Relaxed surfaces of TlBiO2 (C2/c)

Miller indices refer to the conventional cell with roughly a = 7.6 Å, b = 10.1 Å, c = 5.6 Å, beta = 130.2°. A slab's termination, or an adsorbate's site, needn't be the most stable one. Unless it was free, the lattice is the bulk crystal's, which may come from another functional.

A (010) slab (6 Bi, 12 O and 6 Tl atoms), relaxed in r2SCAN+rVV10:
24
Lattice="5.6107 0 0 -0.7324 5.764 0 0 0 27.4155" pbc="T T F"
Tl 4.208 0 7.18
Bi 1.036 2.882 7.632
O 2.637 1.575 8.459
O 5.047 4.189 8.459
O -0.173 1.57 8.795
O 2.246 4.194 8.795
Bi 3.842 2.882 9.633
Tl 1.403 0 10.055
Tl 1.036 2.882 12.28
Bi 4.208 0 12.708
O 2.625 1.315 13.55
O -0.552 4.449 13.55
O 5.43 1.315 13.865
O 2.254 4.449 13.865
Bi 1.403 0 14.708
Tl 3.842 2.882 15.135
Tl 4.208 0 17.36
Bi 1.036 2.882 17.782
O 2.632 1.57 18.621
O 5.052 4.194 18.621
O -0.169 1.575 18.956
O 2.242 4.189 18.956
Bi 3.842 2.882 19.784
Tl 1.403 0 20.236

A (010) slab (8 Bi, 16 O and 8 Tl atoms), relaxed in r2SCAN+rVV10 with the first 12 atoms held:
32
Lattice="5.6107 0 0 -0.7324 5.764 0 0 0 32.4671" pbc="T T F"
O 2.628 1.316 13.553
O -0.555 4.448 13.553
O 5.433 1.316 13.863
O 2.251 4.448 13.863
Bi 1.403 0 14.708
Tl 3.842 2.882 15.134
Tl 4.208 0 17.333
Bi 1.036 2.882 17.759
O 2.617 1.566 18.605
O 5.067 4.198 18.605
O -0.188 1.566 18.914
O 2.261 4.198 18.914
Tl 4.208 0 7.18
Bi 1.036 2.882 7.632
O 2.637 1.575 8.459
O 5.047 4.189 8.459
O -0.173 1.57 8.795
O 2.246 4.194 8.795
Bi 3.842 2.882 9.633
Tl 1.403 0 10.055
Tl 1.036 2.882 12.28
Bi 4.208 0 12.708
Bi 3.842 2.882 19.759
Tl 1.403 0 20.187
Tl 1.036 2.882 22.412
Bi 4.208 0 22.834
O 2.613 1.312 23.672
O -0.54 4.452 23.672
O 5.413 1.307 24.008
O 2.271 4.457 24.008
Bi 1.403 0 24.836
Tl 3.842 2.882 25.287
